Relaxed structures: I-42d ZnCN2(110) on P-4m2 InGaP2(100) [zincblende (110)]

2 cells of ZnCN2(110) on 3 of InGaP2(100), with [001] along [001]; the film is strained by +4.8% and −2.8% in the plane and −2.5% along its normal. The learned potential PET-MAD placed the film on the substrate, for up to three pairs of terminations. DFT then relaxed up to 6 Å on each side of the interface, with the rest of the substrate held and the rest of the film rigid, and the same atoms of each slab alone.

The interface (24 C, 18 Ga, 18 In, 48 N, 36 P and 24 Zn atoms), relaxed in r2SCAN+rVV10:
168
Lattice="0 5.7092 0 -11.954 0 0 0 0 53.76" pbc="T T F"
P -7.974 1.449 6.673
P -3.989 1.449 6.673
P -0.005 1.449 6.673
Ga -9.965 2.497 7.368
Ga -5.981 2.497 7.368
Ga -1.996 2.497 7.368
In -11.952 0.016 8.81
In -7.968 0.016 8.81
In -3.983 0.016 8.81
P -9.962 4.179 8.985
P -5.977 4.179 8.985
P -1.992 4.179 8.985
P -11.952 1.523 10.894
P -7.968 1.523 10.894
P -3.983 1.523 10.894
Ga -9.959 2.837 10.959
Ga -5.975 2.837 10.959
Ga -1.99 2.837 10.959
In -7.969 0 12.917
In -3.985 0 12.917
In 0 0 12.917
P -9.962 4.161 12.917
P -5.977 4.161 12.917
P -1.992 4.161 12.917
P -7.969 1.548 14.909
P -3.985 1.548 14.909
P 0 1.548 14.909
Ga -9.962 2.855 14.909
Ga -5.977 2.855 14.909
Ga -1.992 2.855 14.909
In -7.969 0 16.902
In -3.985 0 16.902
In 0 0 16.902
P -9.962 4.161 16.902
P -5.977 4.161 16.902
P -1.992 4.161 16.902
P -7.969 1.548 18.894
P -3.985 1.548 18.894
P 0 1.548 18.894
Ga -9.962 2.855 18.894
Ga -5.977 2.855 18.894
Ga -1.992 2.855 18.894
In -7.969 0 20.887
In -3.985 0 20.887
In 0 0 20.887
P -9.962 4.161 20.887
P -5.977 4.161 20.887
P -1.992 4.161 20.887
P -7.969 1.548 22.879
P -3.985 1.548 22.879
P 0 1.548 22.879
Ga -9.962 2.855 22.879
Ga -5.977 2.855 22.879
Ga -1.992 2.855 22.879
P -5.995 4.164 24.843
P -1.975 4.17 24.83
In -3.991 5.693 24.844
In -11.922 0.013 24.887
In -7.99 0.016 24.904
P -9.957 4.131 24.92
P -4.006 1.563 26.835
Ga -2.006 2.856 26.801
P -11.942 1.571 26.925
P -7.963 1.56 26.931
Ga -6.003 2.9 26.853
Ga -9.929 2.88 26.987
In -3.992 5.329 28.388
In -0.112 5.379 28.553
In -7.802 5.626 28.832
P -5.958 3.949 28.928
P -2.052 3.892 28.883
P -9.91 4.197 29.004
N -7.335 0.713 30.929
C -7.508 1.875 31.301
Zn -9.783 3.415 31.259
N -0.827 3.872 31.607
N -1.739 0.431 31.713
N -10.659 1.646 31.711
N -7.766 3.02 31.652
C -1.264 4.97 31.698
Zn -6.818 4.763 31.942
C -10.303 0.519 32.044
N -4.754 4.6 31.978
Zn -3.619 0.468 32.131
Zn -0.667 2.026 32.078
C -4.439 3.432 32.205
N -10.009 5.094 32.415
N -4.226 2.274 32.52
N -7.037 5.073 33.981
N -0.951 2.223 34.128
C -6.774 0.499 34.352
Zn -10.347 4.809 34.39
C -0.71 3.372 34.463
N -3.426 0.25 34.637
Zn -4.481 1.989 34.55
N -6.446 1.642 34.675
N -9.428 3.073 34.748
N -0.39 4.532 34.708
Zn -7.446 3.362 34.929
Zn -1.376 0.505 34.951
C -3.761 4.833 35.02
C -9.736 1.928 35.054
N -9.973 0.78 35.419
N -4.027 3.714 35.431
N -1.242 0.792 36.934
N -7.22 3.646 36.934
C -1.443 1.941 37.304
C -7.42 4.795 37.304
Zn -9.724 0.537 37.428
Zn -3.747 3.392 37.428
N -7.696 0.234 37.627
N -1.719 3.089 37.627
N -4.709 1.663 37.725
N -10.686 4.518 37.725
Zn -6.736 1.964 37.923
Zn -0.759 4.818 37.923
C -4.432 0.514 38.05
C -10.409 3.369 38.05
N -10.207 2.218 38.42
N -4.23 5.072 38.42
N -7.042 2.258 39.932
N -1.065 5.112 39.932
C -0.716 0.519 40.311
C -6.693 3.374 40.311
Zn -10.302 1.948 40.435
Zn -4.325 4.803 40.435
N -0.332 1.639 40.645
N -6.309 4.494 40.645
N -9.298 0.212 40.701
N -3.321 3.066 40.701
Zn -7.312 0.522 40.911
Zn -1.335 3.377 40.911
C -3.704 1.946 41.033
C -9.681 4.801 41.033
N -4.051 0.83 41.412
N -10.028 3.684 41.412
N -7.109 0.827 42.916
N -1.132 3.682 42.916
C -7.382 1.951 43.3
C -1.405 4.806 43.3
Zn -3.757 0.517 43.39
Zn -9.734 3.371 43.39
N -1.74 0.229 43.649
N -7.717 3.084 43.649
N -10.689 1.651 43.657
N -4.712 4.506 43.657
Zn -0.708 1.959 43.806
Zn -6.685 4.813 43.806
C -10.374 0.502 43.961
C -4.397 3.357 43.961
N -4.151 2.216 44.31
N -10.127 5.071 44.31
N -1.02 2.2 45.806
N -6.997 5.055 45.806
C -6.786 0.488 46.175
C -0.809 3.343 46.175
Zn -1.58 0.406 46.307
Zn -7.557 3.26 46.307
Zn -4.454 1.948 46.38
Zn -10.431 4.803 46.38
N -6.483 1.642 46.454
N -0.505 4.497 46.454
N -3.457 0.299 46.703
N -9.434 3.154 46.703
C -9.81 1.968 46.895
C -3.833 4.823 46.895
N -10.121 0.838 47.099
N -4.144 3.692 47.099

The strained slab of I-42d ZnCN2(110) alone (24 C, 48 N and 24 Zn atoms), relaxed in r2SCAN+rVV10:
96
Lattice="0 5.7092 0 -11.954 0 0 0 0 30.24" pbc="T T F"
N -6.999 0.86 7.177
N -1.022 3.714 7.177
C -7.303 1.987 7.403
C -1.326 4.842 7.402
N -1.705 0.319 7.607
N -7.682 3.174 7.607
N -10.642 1.675 7.828
N -4.665 4.529 7.828
Zn -0.715 1.972 7.894
Zn -6.692 4.826 7.894
Zn -3.589 0.434 7.965
Zn -9.566 3.288 7.965
C -10.33 0.519 8.103
C -4.353 3.374 8.103
N -4.135 2.228 8.464
N -10.112 5.082 8.464
N -1.004 2.23 9.985
N -6.981 5.085 9.985
C -6.743 0.517 10.343
C -0.766 3.371 10.343
Zn -4.459 1.985 10.464
Zn -10.436 4.839 10.464
N -3.442 0.244 10.618
N -6.428 1.671 10.64
N -9.419 3.099 10.618
N -0.451 4.526 10.64
Zn -1.423 0.526 10.866
Zn -7.4 3.38 10.866
C -9.742 1.967 10.981
C -3.765 4.822 10.981
N -9.995 0.839 11.381
N -4.018 3.694 11.381
N -1.238 0.81 12.876
N -7.215 3.665 12.876
C -1.438 1.959 13.246
C -7.415 4.814 13.246
Zn -9.72 0.556 13.37
Zn -3.743 3.41 13.37
N -7.692 0.252 13.569
N -1.715 3.107 13.569
N -4.705 1.682 13.667
N -10.682 4.536 13.667
Zn -6.732 1.982 13.865
Zn -0.755 4.837 13.865
C -4.428 0.532 13.992
C -10.405 3.387 13.992
N -10.203 2.236 14.362
N -4.226 5.091 14.362
N -7.037 2.276 15.873
N -1.06 5.131 15.873
C -0.712 0.538 16.253
C -6.689 3.393 16.253
Zn -10.298 1.966 16.377
Zn -4.321 4.821 16.377
N -9.293 0.23 16.643
N -0.328 1.658 16.587
N -3.316 3.085 16.643
N -6.305 4.512 16.587
Zn -7.308 0.54 16.853
Zn -1.331 3.395 16.853
C -3.7 1.965 16.974
C -9.677 4.819 16.974
N -4.047 0.848 17.354
N -10.024 3.703 17.354
N -7.104 0.846 18.857
N -1.127 3.7 18.857
C -7.378 1.969 19.241
C -1.401 4.824 19.241
Zn -3.753 0.535 19.332
Zn -9.73 3.39 19.332
N -1.735 0.248 19.59
N -10.685 1.67 19.599
N -7.712 3.103 19.59
N -4.708 4.525 19.599
Zn -0.704 1.977 19.748
Zn -6.681 4.832 19.748
C -10.369 0.521 19.903
C -4.392 3.375 19.903
N -4.146 2.234 20.251
N -10.123 5.089 20.251
N -1.015 2.219 21.748
N -6.992 5.073 21.748
C -6.781 0.507 22.116
C -0.804 3.361 22.116
Zn -1.575 0.424 22.249
Zn -7.552 3.279 22.249
Zn -4.45 1.967 22.322
Zn -10.427 4.822 22.322
N -6.478 1.661 22.395
N -0.501 4.516 22.395
N -3.453 0.318 22.644
N -9.43 3.172 22.644
C -9.805 1.987 22.837
C -3.828 4.841 22.837
N -10.117 0.856 23.041
N -4.14 3.711 23.041

The interface (24 C, 18 Ga, 18 In, 48 N, 36 P and 24 Zn atoms), relaxed in r2SCAN+rVV10:
168
Lattice="0 5.7092 0 -11.954 0 0 0 0 53.76" pbc="T T F"
P -9.967 3.951 6.731
P -5.983 3.951 6.731
P -1.998 3.951 6.731
In -7.976 5.305 7.298
In -3.991 5.305 7.298
In -0.006 5.305 7.298
Ga -9.96 2.845 8.841
Ga -5.975 2.845 8.841
Ga -1.99 2.845 8.841
P -7.969 1.534 8.871
P -3.984 1.534 8.871
P 0.001 1.534 8.871
P -9.962 4.134 10.87
P -5.978 4.134 10.87
P -1.993 4.134 10.87
In -7.968 5.697 10.903
In -3.984 5.697 10.903
In 0.001 5.697 10.903
P -7.969 1.548 12.872
P -3.985 1.548 12.872
P 0 1.548 12.872
Ga -9.962 2.855 12.872
Ga -5.977 2.855 12.872
Ga -1.992 2.855 12.872
In -7.969 0 14.864
In -3.985 0 14.864
In 0 0 14.864
P -9.962 4.161 14.864
P -5.977 4.161 14.864
P -1.992 4.161 14.864
P -7.969 1.548 16.856
P -3.985 1.548 16.856
P 0 1.548 16.856
Ga -9.962 2.855 16.856
Ga -5.977 2.855 16.856
Ga -1.992 2.855 16.856
In -7.969 0 18.849
In -3.985 0 18.849
In 0 0 18.849
P -9.962 4.161 18.849
P -5.977 4.161 18.849
P -1.992 4.161 18.849
P -7.969 1.548 20.841
P -3.985 1.548 20.841
P 0 1.548 20.841
Ga -9.962 2.855 20.841
Ga -5.977 2.855 20.841
Ga -1.992 2.855 20.841
In -7.969 0 22.833
In -3.985 0 22.833
In 0 0 22.833
P -9.962 4.161 22.833
P -5.977 4.161 22.833
P -1.992 4.161 22.833
P -11.938 1.541 24.824
P -4.001 1.545 24.832
Ga -9.937 2.842 24.8
Ga -1.994 2.825 24.766
Ga -5.991 2.863 24.844
P -7.962 1.511 24.894
P -2.021 4.197 26.694
P -9.932 4.175 26.792
In -0.003 5.686 26.829
In -4.02 0.032 26.871
P -5.976 4.167 26.871
In -7.934 0.036 27.001
Ga -2 2.477 28.238
Ga -10.052 2.495 28.414
Ga -5.814 2.793 28.805
P -0.084 1.38 28.934
P -3.909 1.399 28.975
P -7.954 1.592 29.053
N -5.453 3.597 30.666
C -5.586 4.764 31.068
Zn -7.843 0.676 31.248
N -5.788 0.188 31.47
N -10.695 1.069 31.573
C -11.157 2.154 31.711
N -8.644 4.596 31.71
Zn -4.814 1.953 31.753
N -11.655 3.309 31.789
N -2.752 1.786 31.964
C -8.281 3.473 32.045
Zn -1.599 3.348 32.095
Zn -10.61 4.933 32.074
C -2.439 0.614 32.169
N -7.985 2.341 32.42
N -2.223 5.158 32.463
N -5.062 2.281 33.827
N -10.935 5.159 34.111
C -4.806 3.414 34.218
C -10.683 0.595 34.444
Zn -8.363 2.035 34.372
Zn -2.513 4.888 34.492
N -1.455 3.159 34.614
N -4.484 4.551 34.572
N -7.433 0.303 34.706
N -10.354 1.754 34.686
Zn -5.447 0.591 34.849
Zn -11.362 3.425 34.896
C -1.794 2.029 34.979
C -7.743 4.868 35.014
N -2.065 0.906 35.378
N -7.982 3.721 35.38
N -5.231 0.858 36.878
N -11.208 3.713 36.878
C -5.431 2.007 37.248
C -11.408 4.862 37.248
Zn -1.759 0.604 37.372
Zn -7.736 3.458 37.372
N -11.685 0.3 37.571
N -5.708 3.155 37.571
N -8.698 1.73 37.669
N -2.721 4.584 37.669
Zn -10.725 2.03 37.867
Zn -4.748 4.885 37.867
C -8.421 0.58 37.994
C -2.444 3.435 37.994
N -2.242 2.284 38.364
N -8.219 5.139 38.364
N -11.03 2.324 39.875
N -5.053 5.179 39.875
C -4.705 0.586 40.255
C -10.682 3.441 40.255
Zn -2.337 2.014 40.379
Zn -8.313 4.869 40.379
N -1.332 0.278 40.645
N -4.321 1.706 40.589
N -7.309 3.133 40.645
N -10.298 4.56 40.589
Zn -11.301 0.588 40.855
Zn -5.324 3.443 40.855
C -7.693 2.013 40.976
C -1.716 4.867 40.976
N -8.04 0.896 41.356
N -2.063 3.751 41.356
N -11.097 0.894 42.859
N -5.12 3.748 42.859
C -11.371 2.017 43.243
C -5.394 4.872 43.243
Zn -7.746 0.583 43.334
Zn -1.769 3.438 43.334
N -5.729 0.296 43.593
N -2.724 1.718 43.601
N -11.706 3.151 43.593
N -8.701 4.573 43.601
Zn -4.697 2.025 43.75
Zn -10.674 4.88 43.75
C -2.408 0.569 43.905
C -8.385 3.423 43.905
N -8.139 2.282 44.253
N -2.162 5.137 44.253
N -5.008 2.267 45.75
N -10.985 5.121 45.75
C -10.774 0.555 46.118
C -4.797 3.409 46.118
Zn -5.568 0.472 46.251
Zn -8.443 2.015 46.324
Zn -11.545 3.327 46.251
Zn -2.466 4.87 46.324
N -10.471 1.709 46.398
N -4.494 4.563 46.398
N -7.446 0.365 46.647
N -1.469 3.22 46.647
C -1.844 2.035 46.839
C -7.821 4.889 46.839
N -2.156 0.904 47.043
N -8.133 3.759 47.043
